Relaxed structures from a DFT study of a regular O atom near the interface of amorphous HfO2 on amorphous In3GaZn2O8

They can include metastable forms and reference structures, such as a clean host or a free molecule. Learned potentials proposed many of the starting structures, and made any amorphous part.

A reaction's end (Ga10HHf40In30O160Zn20, charge +1), relaxed in r2SCAN:
261
Lattice="11 0 0 0 11 0 0 0 26.6804" pbc="T T T"
O 4.34 5.728 0.333
In 1.72 9.25 0.28
O 5.068 10.991 0.52
Ga 0.834 4.076 0.748
O 3.47 8.252 0.736
O 10.506 5.388 0.915
In 9.621 1.825 0.957
Zn 5.066 1.863 1.074
O 0.398 7.779 1.135
O 6.991 5.288 1.438
Zn 6.903 7.385 1.433
O 7.42 9.641 1.488
O 8.851 7.332 1.599
In 9.624 9.378 1.807
O 0.574 2.607 1.916
O 0.711 10.196 1.933
In 1.868 0.945 2.021
O 1.935 5.034 2.001
In 4.858 9.494 1.972
In 3.658 6.489 2.116
Zn 7.222 0.4 2.285
In 8.877 5.253 2.335
O 3.565 2.153 2.408
Ga 0.731 6.448 2.411
O 9.238 0.394 2.486
O 6.405 2.25 2.524
Zn 5.921 4.101 2.471
O 9.13 3.187 2.761
O 5.383 7.595 2.772
O 3.135 10.401 2.963
Zn 3.018 3.782 3.304
O 2.119 7.317 3.309
O 4.59 5.004 3.482
O 5.797 10.688 3.556
O 10.514 5.888 3.673
Zn 4.278 0.87 3.806
In 1.565 9.226 3.752
O 10.284 9.073 3.908
Zn 7.751 2.405 3.963
In 10.981 3.401 3.97
O 0.699 1.281 4.247
O 7.894 5.614 4.234
In 9.968 0.117 4.519
In 5.774 6.564 4.665
In 9.248 7.36 4.677
O 1.857 3.872 4.828
O 7.287 8.073 4.903
O 8.027 0.67 4.951
In 6.653 9.928 5.336
O 3.519 1.36 5.457
O 9.792 3.646 5.646
O 7.056 3.073 5.668
O 3.863 6.879 5.734
Ga 8.086 4.634 5.841
O 1.883 9.192 5.818
In 1.557 1.296 6.206
In 2.618 5.234 6.216
O 6.311 5.467 6.349
O 4.757 9.695 6.364
O 10.719 0.068 6.52
O 9.902 7.96 6.554
Ga 3.4 8.426 6.601
Zn 5.493 3.566 6.844
Ga 4.259 0.415 6.862
In 7.642 1.424 6.957
Zn 0.324 9.191 6.972
O 7.485 10.35 7.215
O 5.576 1.553 7.406
O 8.808 5.336 7.431
O 1.01 5.542 7.448
O 3.812 4.175 7.497
In 10.555 3.997 7.668
O 2.732 0.357 7.863
O 0.858 2.306 7.932
Ga 9.146 7.075 7.933
O 9.082 2.319 8.096
Zn 6.443 6.029 8.146
O 2.967 8.075 8.406
In 10.339 0.584 8.556
O 6.359 4.047 8.788
O 7.546 7.563 8.755
O 0.54 9.749 8.874
Zn 1.424 6.681 8.97
In 7.05 9.678 9.101
O 10.415 7.017 9.276
Zn 5.422 1.295 9.402
Zn 2.126 2.022 9.372
In 4.349 4.44 9.533
In 2.663 9.914 9.467
O 4.964 10.367 9.607
O 7.287 1.167 9.717
O 9.088 10.024 9.726
In 8.02 3.332 9.776
O 10.033 4.245 9.801
O 5.323 6.398 9.754
O 4.007 2.437 9.893
O 2.675 5.613 10.2
Ga 10.534 8.778 10.252
O 10.442 1.218 10.511
O 2.321 0.499 10.744
In 3.733 7.337 10.705
O 1.341 7.916 10.733
Ga 9.792 5.899 10.786
In 6.985 7.054 11.028
In 8.548 0.547 11.248
O 1.658 2.978 11.198
O 7.993 5.253 11.193
O 6.664 9.103 11.179
O 9.161 7.649 11.308
In 10.613 3.047 11.613
O 3.528 9.155 11.595
Ga 5.149 10.121 11.583
Zn 0.748 0.36 11.797
O 8.504 2.678 11.791
In 3.593 1.933 11.932
O 4.048 4.064 12.119
In 2.047 4.814 12.096
O 10.828 9.663 12.059
O 5.463 0.892 12.237
O 10.873 5.233 12.179
O 5.245 6.807 12.459
In 1.346 8.303 12.794
Zn 8.094 4.22 12.937
In 9.118 8.742 13.079
O 8.179 10.704 13.089
O 10.817 1.481 13.15
Ga 4.99 5.146 13.227
O 2.253 6.452 13.441
O 2.672 0.972 13.575
O 5.229 9.861 13.668
O 6.413 4.157 13.79
O 10.662 7.52 13.914
O 1.185 3.833 13.966
O 7.656 7.637 13.987
Zn 5.798 8.014 13.953
Hf 6.345 0.456 14.231
O 9.302 4.526 14.426
Hf 0.061 5.601 14.395
Zn 3.415 10.31 14.362
Zn 9.71 0.553 14.493
Hf 1.242 1.935 14.621
O 2.226 8.77 14.682
O 4.338 5.341 14.986
O 5.19 1.968 15.079
O 8.054 0.497 15.406
Hf 3.085 6.965 15.384
O 0.433 10.965 15.38
Zn 8.307 6.804 15.544
O 10.357 2.338 15.748
O 4.849 8.001 15.66
Hf 5.803 3.929 15.754
O 1.497 5.826 15.954
O 2.396 2.369 16.229
O 5.812 10.795 16.166
O 9.987 6.017 16.258
O 3.079 10.748 16.285
O 7.448 2.837 16.405
O 7.048 5.431 16.359
Hf 9.159 3.995 16.48
H 10.45 1.806 16.551
Hf 1.34 9.746 16.683
Hf 4.303 1.247 16.843
O 7.607 7.983 17.026
Hf 5.764 8.966 17.185
Hf 7.752 0.952 17.33
O 4.607 3.439 17.312
O 2.452 7.862 17.292
O 10.767 8.332 17.387
O 0.076 4.107 17.58
Hf 0.615 6.462 17.703
O 9.456 10.726 17.67
Hf 1.987 3.353 17.902
O 9.239 2.111 18.228
O 5.902 1.303 18.305
O 8.601 4.704 18.26
Hf 7.04 6.077 18.334
Hf 9.004 8.845 18.34
O 5.277 7.408 18.41
O 4.459 9.92 18.521
O 7.192 10.058 18.511
O 1.262 10.693 18.471
O 3.332 1.919 18.674
O 2.15 5.196 18.743
O 0.863 2.155 19.11
Hf 10.456 0.57 19.269
O 5.949 4.844 19.301
Hf 5.211 3.029 19.435
Hf 3.576 8.168 19.385
Hf 10.042 3.693 19.457
O 10.656 5.878 19.518
O 8.317 7.217 19.485
O 1.457 7.728 19.74
O 9.986 9.507 20.002
Hf 5.874 10.713 20.041
Hf 2.482 0.692 20.089
O 6.805 2.465 20.488
O 4.493 1.05 20.723
O 9.802 1.954 20.715
Hf 1.507 5.788 20.665
O 3.603 6.596 20.666
O 2.693 9.719 20.732
O 8.705 4.51 20.753
O 5.059 9.047 20.904
O 0.619 0.194 21.016
O 0.473 3.996 21.049
O 4.271 3.705 21.136
Hf 9.268 6.363 21.154
Hf 0.683 9.081 21.207
O 7.31 10.668 21.386
O 2.278 1.935 21.718
O 0.08 6.989 21.888
Hf 7.47 3.483 21.999
Hf 0.296 2.148 22.106
O 8.006 7.629 22.096
Hf 4.385 5.503 22.225
O 6.4 5.208 22.382
O 2.246 5.644 22.551
Hf 3.891 9.136 22.6
Hf 4.134 2.154 22.653
Hf 8.188 9.542 22.677
O 1.948 8.567 22.825
O 10.205 9.408 22.802
O 4.182 0.034 23.116
O 8.849 5.386 23.097
O 6.176 2.356 23.251
O 8.89 2.618 23.279
O 4.794 7.372 23.277
O 4.024 4.055 23.623
O 0.591 0.675 23.736
O 0.433 3.253 23.825
Hf 7.248 6.595 23.814
Hf 1.342 6.872 23.848
O 7.262 8.656 24.276
O 8.607 10.929 24.263
Hf 9.718 4.204 24.547
O 3.205 1.837 24.561
Hf 7.51 1.709 24.691
Hf 10.496 10.247 24.705
O 6.123 0.19 24.929
O 10.92 5.909 24.913
O 3.737 9.197 24.862
O 5.746 5.787 25
O 2.795 6.304 25.064
Hf 4.118 0.118 25.267
Hf 1.171 1.888 25.285
O 0.579 8.503 25.251
O 8.04 3.512 25.498
O 8.388 6.273 25.511
Hf 3.862 4.303 25.599
Hf 4.479 7.379 25.603
Hf 7.27 9.892 26.093
O 10.841 0.556 26.218
O 10.594 3.117 26.203
O 9.28 9.148 26.228
O 5.298 3.128 26.339
O 2.167 3.508 26.287
Zn 6.756 4.69 26.311
Hf 10.021 7.111 26.363
O 2.383 0.309 26.52
O 6.037 8.281 26.57
O 7.918 0.962 26.653

A reaction's end (Ga10HHf40In30O160Zn20, charge +1), relaxed in HSE06:
261
Lattice="11 0 0 0 11 0 0 0 26.6804" pbc="T T T"
O 4.343 5.778 0.333
In 1.719 9.24 0.278
O 5.046 0.029 0.544
O 3.481 8.285 0.723
Ga 0.829 4.074 0.761
O 10.504 5.388 0.921
In 9.64 1.822 0.963
Zn 5.057 1.889 1.119
O 0.413 7.777 1.123
O 7.029 5.309 1.429
Zn 6.903 7.396 1.428
O 7.429 9.667 1.471
O 8.858 7.354 1.568
In 9.607 9.397 1.797
In 1.892 0.941 1.949
O 0.594 2.588 1.916
O 0.692 10.21 1.905
O 1.938 5.064 1.974
In 4.845 9.52 1.97
In 3.657 6.526 2.111
Zn 7.208 0.416 2.29
O 3.551 2.154 2.44
Zn 5.936 4.136 2.448
In 8.893 5.271 2.354
Ga 0.731 6.457 2.411
O 9.226 0.411 2.485
O 6.438 2.287 2.519
O 9.166 3.211 2.775
O 5.377 7.628 2.761
O 3.104 10.408 2.93
Zn 3.019 3.82 3.28
O 2.115 7.358 3.275
O 4.6 5.04 3.448
O 5.764 10.709 3.551
O 10.487 5.973 3.661
In 1.519 9.249 3.699
Zn 4.207 0.849 3.843
O 10.243 9.1 3.889
Zn 7.759 2.439 3.973
In 10.992 3.357 4
O 7.885 5.635 4.241
O 0.644 1.285 4.303
In 9.924 0.122 4.518
In 5.751 6.588 4.661
In 9.216 7.392 4.668
O 1.838 3.984 4.766
O 7.26 8.102 4.881
O 7.995 0.684 4.953
In 6.615 9.944 5.323
O 3.451 1.315 5.5
O 9.788 3.681 5.639
O 7.051 3.102 5.684
O 3.811 6.905 5.679
O 1.826 9.296 5.748
Ga 8.076 4.66 5.85
In 1.511 1.12 6.239
In 2.58 5.265 6.213
O 6.3 5.519 6.35
O 4.721 9.704 6.33
O 10.637 0.017 6.521
Ga 3.33 8.466 6.515
O 9.879 7.911 6.553
Ga 4.236 0.402 6.902
Zn 5.486 3.603 6.859
In 7.599 1.435 6.955
Zn 0.293 9.156 6.971
O 7.41 10.371 7.209
O 5.538 1.577 7.396
O 3.81 4.255 7.487
O 8.793 5.299 7.457
O 1.004 5.503 7.487
In 10.558 3.964 7.648
O 2.719 0.286 7.914
O 0.833 2.24 7.912
Ga 9.134 7.03 7.939
O 9.061 2.308 8.072
Zn 6.348 6.058 8.164
O 2.804 8.099 8.251
In 10.296 0.576 8.541
O 7.523 7.546 8.747
O 6.311 4.097 8.805
O 0.458 9.757 8.865
Zn 1.458 6.712 8.975
In 7.003 9.637 9.074
Zn 2.146 1.913 9.323
O 10.39 7.017 9.292
Zn 5.386 1.32 9.4
In 4.287 4.467 9.523
In 2.595 9.773 9.516
O 5.008 10.382 9.582
O 7.251 1.297 9.718
In 7.995 3.375 9.738
O 9.008 10.036 9.719
O 10.011 4.245 9.778
O 5.256 6.426 9.832
O 3.968 2.462 9.9
O 2.65 5.646 10.253
Ga 10.482 8.795 10.251
O 10.408 1.185 10.496
O 2.315 0.439 10.731
O 1.303 8.025 10.714
Ga 9.785 5.911 10.781
In 6.989 7.059 10.985
In 3.764 7.174 11.127
In 8.488 0.575 11.184
O 1.638 2.956 11.189
O 7.994 5.268 11.17
O 6.648 9.088 11.186
O 9.144 7.666 11.331
In 10.599 3.035 11.504
O 3.552 9.135 11.542
Ga 5.138 10.123 11.535
Zn 0.744 0.37 11.803
O 8.518 2.697 11.775
In 3.517 1.906 11.932
O 4.013 4.041 12.145
In 2.019 4.777 12.105
O 10.784 9.691 12.083
O 5.374 0.875 12.243
O 10.868 5.23 12.163
O 5.395 6.732 12.552
In 1.303 8.319 12.781
Zn 8.029 4.212 12.897
O 8.106 10.795 13.034
O 10.842 1.534 13.111
In 9.108 8.818 13.079
O 2.577 6.588 13.176
Ga 4.977 5.071 13.272
O 2.531 0.983 13.582
O 5.175 9.847 13.676
O 6.388 4.073 13.823
O 10.673 7.498 13.852
O 1.214 3.935 13.974
Zn 5.851 8.043 13.98
O 7.719 7.798 14.12
Hf 6.294 0.426 14.225
Zn 9.458 1.024 14.301
Zn 3.345 10.36 14.329
O 9.186 4.595 14.411
Hf 10.951 5.598 14.361
Hf 1.138 2.075 14.684
O 2.206 8.77 14.661
O 4.312 5.292 15.006
O 5.178 1.927 15.112
Hf 3.128 6.976 15.311
O 8.025 0.498 15.383
O 10.345 2.379 15.606
Zn 8.277 6.738 15.569
O 0.343 10.859 15.558
O 4.88 7.964 15.681
Hf 5.802 3.905 15.797
O 1.472 5.923 15.801
H 10.61 0.044 16.178
O 2.406 2.338 16.237
O 9.994 5.951 16.246
O 5.826 10.752 16.183
O 3.094 10.712 16.288
O 7.464 2.825 16.417
Hf 9.239 3.876 16.434
O 6.957 5.454 16.387
Hf 1.488 9.604 16.813
Hf 4.332 1.196 16.867
O 7.652 7.943 17.073
Hf 5.817 8.926 17.2
Hf 7.792 0.934 17.327
O 4.601 3.385 17.34
O 2.499 7.814 17.255
O 10.817 8.262 17.424
O 0.145 4.084 17.56
Hf 0.626 6.362 17.64
O 9.515 10.699 17.632
Hf 2.045 3.299 17.921
O 8.658 4.665 18.213
O 5.947 1.276 18.323
O 9.244 2.075 18.261
Hf 7.102 6.028 18.355
Hf 9.054 8.817 18.353
O 5.344 7.398 18.455
O 4.511 9.892 18.532
O 7.248 10.051 18.511
O 1.321 10.624 18.525
O 3.368 1.862 18.693
O 2.173 5.18 18.695
O 0.904 2.117 19.115
Hf 10.493 0.569 19.263
O 5.99 4.793 19.288
Hf 10.068 3.678 19.439
Hf 5.249 2.993 19.466
O 10.707 5.872 19.503
O 8.377 7.198 19.5
Hf 3.691 8.146 19.478
O 1.566 7.738 19.79
O 10.029 9.515 19.998
Hf 5.911 10.704 20.037
Hf 2.514 0.678 20.13
O 6.838 2.442 20.517
Hf 1.554 5.786 20.641
O 4.532 1.031 20.741
O 9.845 1.949 20.711
O 8.724 4.501 20.722
O 3.666 6.516 20.659
O 2.744 9.731 20.792
O 5.082 9.023 20.923
O 0.648 0.195 21.023
O 0.504 3.992 21.026
O 4.322 3.686 21.166
Hf 9.318 6.339 21.152
Hf 0.728 9.08 21.212
O 7.334 10.626 21.381
O 2.313 1.935 21.737
O 0.124 6.984 21.875
Hf 7.505 3.489 22.009
Hf 0.328 2.156 22.102
O 8.062 7.604 22.104
Hf 4.407 5.489 22.267
O 6.426 5.208 22.394
O 2.268 5.641 22.54
Hf 3.91 9.154 22.64
Hf 4.17 2.151 22.679
Hf 8.227 9.519 22.672
O 1.974 8.566 22.842
O 10.242 9.398 22.802
O 4.221 0.048 23.141
O 8.873 5.352 23.072
O 6.21 2.359 23.263
O 8.914 2.614 23.282
O 4.801 7.377 23.279
O 0.608 0.684 23.73
O 4.045 4.043 23.655
O 0.439 3.258 23.828
Hf 7.283 6.582 23.81
Hf 1.36 6.865 23.837
O 8.631 10.908 24.249
O 7.298 8.64 24.266
O 3.221 1.83 24.582
Hf 9.726 4.217 24.565
Hf 7.552 1.696 24.68
Hf 10.527 10.249 24.699
O 10.947 5.912 24.916
O 3.763 9.21 24.858
O 6.149 0.194 24.953
O 5.768 5.807 25.004
O 2.823 6.306 25.047
O 0.602 8.507 25.249
Hf 4.139 0.127 25.291
Hf 1.177 1.902 25.274
O 8.039 3.507 25.48
O 8.436 6.235 25.479
Hf 3.849 4.337 25.623
Hf 4.503 7.394 25.603
Hf 7.311 9.891 26.08
O 10.855 0.571 26.199
O 10.596 3.12 26.212
O 9.311 9.15 26.219
O 2.163 3.514 26.292
Zn 6.763 4.681 26.311
O 5.269 3.193 26.417
Hf 10.038 7.112 26.372
O 2.382 0.294 26.518
O 7.965 0.963 26.632
O 6.058 8.304 26.553

A reaction's end (Ga10HHf40In30O160Zn20, charge +1), relaxed in HSE06:
261
Lattice="11 0 0 0 11 0 0 0 26.6804" pbc="T T T"
O 4.337 5.786 0.33
In 1.714 9.248 0.275
O 5.05 0.027 0.532
O 3.475 8.292 0.721
Ga 0.824 4.082 0.758
O 10.501 5.398 0.919
In 9.634 1.828 0.962
Zn 5.069 1.887 1.111
O 0.404 7.788 1.121
O 7.029 5.312 1.431
Zn 6.899 7.399 1.427
O 7.425 9.678 1.475
O 8.853 7.362 1.57
In 9.607 9.402 1.799
In 1.897 0.947 1.941
O 0.597 2.593 1.915
O 0.694 10.218 1.904
O 1.936 5.071 1.968
In 4.848 9.524 1.967
In 3.658 6.532 2.113
Zn 7.212 0.413 2.319
O 3.559 2.156 2.435
Zn 5.938 4.135 2.448
In 8.894 5.276 2.355
Ga 0.73 6.465 2.406
O 9.231 0.415 2.486
O 6.442 2.287 2.52
O 9.171 3.214 2.774
O 5.377 7.632 2.762
O 3.108 10.413 2.926
Zn 3.021 3.824 3.266
O 2.114 7.365 3.27
O 4.603 5.041 3.446
O 5.761 10.708 3.56
O 10.489 5.979 3.659
In 1.524 9.257 3.7
Zn 4.205 0.852 3.846
O 10.249 9.102 3.89
Zn 7.768 2.445 3.973
In 0 3.352 4.001
O 7.893 5.629 4.245
O 0.652 1.281 4.312
In 9.932 0.12 4.523
In 5.76 6.581 4.662
In 9.224 7.393 4.672
O 1.846 3.985 4.755
O 7.999 0.678 4.945
O 7.267 8.098 4.877
In 6.619 9.936 5.328
O 3.455 1.31 5.509
O 9.799 3.67 5.642
O 7.065 3.096 5.686
O 3.819 6.899 5.676
O 1.837 9.295 5.751
Ga 8.091 4.655 5.854
In 2.595 5.251 6.209
In 1.517 1.103 6.253
O 4.73 9.698 6.333
O 6.315 5.514 6.352
O 10.64 0.008 6.531
Ga 3.34 8.458 6.517
O 9.894 7.901 6.558
Ga 4.247 0.397 6.906
In 7.618 1.424 6.947
Zn 5.505 3.593 6.863
Zn 0.306 9.15 6.976
O 7.43 10.359 7.209
O 5.559 1.564 7.396
O 3.829 4.246 7.484
O 8.81 5.287 7.463
O 1.021 5.478 7.487
In 10.569 3.946 7.66
O 2.737 0.275 7.925
O 0.841 2.221 7.926
Ga 9.156 7.016 7.946
O 9.07 2.293 8.077
Zn 6.368 6.047 8.167
O 2.822 8.085 8.254
In 10.296 0.559 8.559
O 6.332 4.079 8.814
O 7.545 7.533 8.752
O 0.483 9.746 8.871
Zn 1.481 6.685 8.971
In 7.04 9.634 9.084
Zn 2.146 1.901 9.345
O 10.426 6.994 9.29
Zn 5.42 1.3 9.397
In 4.303 4.456 9.519
In 2.628 9.762 9.525
O 5.036 10.364 9.593
O 7.283 1.247 9.736
O 9.039 10.022 9.733
In 8.011 3.342 9.753
O 10.026 4.215 9.794
O 5.26 6.416 9.823
O 3.993 2.446 9.887
Ga 10.509 8.773 10.241
O 2.658 5.61 10.263
O 10.416 1.178 10.513
O 2.336 0.422 10.747
O 1.357 8.007 10.712
Ga 9.798 5.874 10.78
In 6.99 7.029 10.983
In 3.75 7.166 11.111
In 8.51 0.555 11.238
O 1.65 2.918 11.21
O 8.004 5.247 11.192
O 6.693 9.067 11.195
O 9.166 7.629 11.3
Ga 5.187 10.105 11.545
In 10.605 3.011 11.563
O 3.597 9.126 11.561
Zn 0.74 0.347 11.783
O 8.517 2.678 11.777
In 3.588 1.895 11.907
In 2.032 4.737 12.128
O 10.8 9.653 12.072
O 5.455 0.866 12.236
O 4.035 4.025 12.157
O 10.876 5.199 12.175
O 5.377 6.732 12.539
In 1.298 8.279 12.782
Zn 8.048 4.177 12.925
In 9.107 8.741 13.046
O 10.835 1.487 13.148
O 8.178 10.719 13.082
O 2.553 6.546 13.202
Ga 4.977 5.083 13.28
O 2.681 0.977 13.574
O 5.241 9.855 13.688
O 6.397 4.094 13.833
O 10.67 7.452 13.853
O 1.193 3.852 13.982
Zn 5.846 8.026 13.979
O 7.707 7.725 14.08
Hf 6.347 0.447 14.233
Zn 3.41 10.302 14.339
O 9.243 4.482 14.44
Hf 10.966 5.537 14.375
Zn 9.713 0.564 14.482
Hf 1.247 1.92 14.616
O 2.208 8.762 14.632
O 4.328 5.318 15.022
O 5.19 1.943 15.115
Hf 3.097 6.989 15.339
O 8.057 0.517 15.402
O 0.447 10.969 15.385
Zn 8.296 6.802 15.592
O 10.365 2.341 15.741
O 4.856 7.989 15.672
Hf 5.789 3.909 15.795
O 1.466 5.883 15.825
O 2.392 2.332 16.238
O 9.973 5.984 16.244
O 5.845 10.788 16.192
O 3.097 10.709 16.278
O 7.04 5.415 16.384
H 10.46 1.819 16.546
O 7.428 2.826 16.452
Hf 9.141 3.965 16.503
Hf 1.348 9.737 16.69
Hf 4.304 1.214 16.861
O 7.604 7.964 17.074
O 2.415 7.845 17.226
Hf 5.769 8.958 17.201
Hf 7.749 0.934 17.33
O 4.573 3.412 17.331
O 10.758 8.314 17.389
O 0.107 4.117 17.561
Hf 0.627 6.438 17.64
O 9.447 10.722 17.689
Hf 2.019 3.341 17.898
O 9.269 2.121 18.198
O 5.908 1.289 18.329
O 8.626 4.716 18.268
Hf 7.051 6.074 18.354
O 5.289 7.412 18.433
Hf 9.015 8.839 18.365
O 4.469 9.917 18.529
O 7.193 10.047 18.523
O 1.265 10.695 18.47
O 3.34 1.899 18.686
O 2.155 5.21 18.699
O 0.88 2.163 19.107
Hf 10.473 0.582 19.261
O 5.954 4.82 19.276
Hf 10.075 3.706 19.449
Hf 3.623 8.176 19.448
Hf 5.218 3.013 19.457
O 10.687 5.899 19.502
O 8.329 7.214 19.507
O 1.517 7.754 19.764
O 10.006 9.514 20.007
Hf 5.875 10.715 20.044
Hf 2.485 0.704 20.11
O 6.815 2.472 20.503
Hf 1.531 5.807 20.641
O 4.5 1.056 20.734
O 9.825 1.97 20.697
O 8.728 4.51 20.745
O 3.629 6.563 20.661
O 2.705 9.748 20.764
O 5.046 9.039 20.91
O 0.624 0.211 21.012
O 0.492 4.012 21.033
O 4.295 3.708 21.159
Hf 9.295 6.359 21.152
Hf 0.7 9.094 21.213
O 7.305 10.644 21.385
O 2.287 1.948 21.73
O 0.104 7.001 21.876
Hf 7.483 3.505 22.003
Hf 0.303 2.168 22.102
O 8.042 7.625 22.105
Hf 4.388 5.51 22.255
O 6.408 5.227 22.385
O 2.251 5.656 22.539
Hf 3.892 9.161 22.628
Hf 4.148 2.167 22.67
Hf 8.207 9.538 22.674
O 1.958 8.579 22.833
O 10.223 9.415 22.802
O 4.203 0.057 23.13
O 8.856 5.378 23.08
O 6.192 2.372 23.255
O 8.901 2.63 23.273
O 4.79 7.391 23.275
O 4.032 4.061 23.647
O 0.589 0.699 23.725
O 0.426 3.271 23.825
Hf 7.267 6.599 23.811
Hf 1.348 6.879 23.839
O 8.619 10.926 24.247
O 7.283 8.658 24.269
O 3.207 1.842 24.572
Hf 9.713 4.231 24.56
Hf 7.538 1.711 24.674
Hf 10.511 10.262 24.701
O 6.138 0.208 24.943
O 10.933 5.925 24.915
O 3.752 9.22 24.853
O 5.755 5.818 25.001
O 2.811 6.322 25.048
O 0.591 8.521 25.246
Hf 4.129 0.137 25.279
Hf 1.167 1.915 25.27
O 8.026 3.522 25.472
O 8.418 6.253 25.485
Hf 3.845 4.348 25.618
Hf 4.493 7.407 25.603
Hf 7.296 9.91 26.086
O 10.851 0.581 26.199
O 10.585 3.131 26.211
O 9.298 9.164 26.219
O 2.155 3.526 26.284
Zn 6.755 4.697 26.31
O 5.262 3.198 26.411
Hf 10.025 7.123 26.372
O 2.378 0.305 26.512
O 7.957 0.977 26.624
O 6.049 8.313 26.559
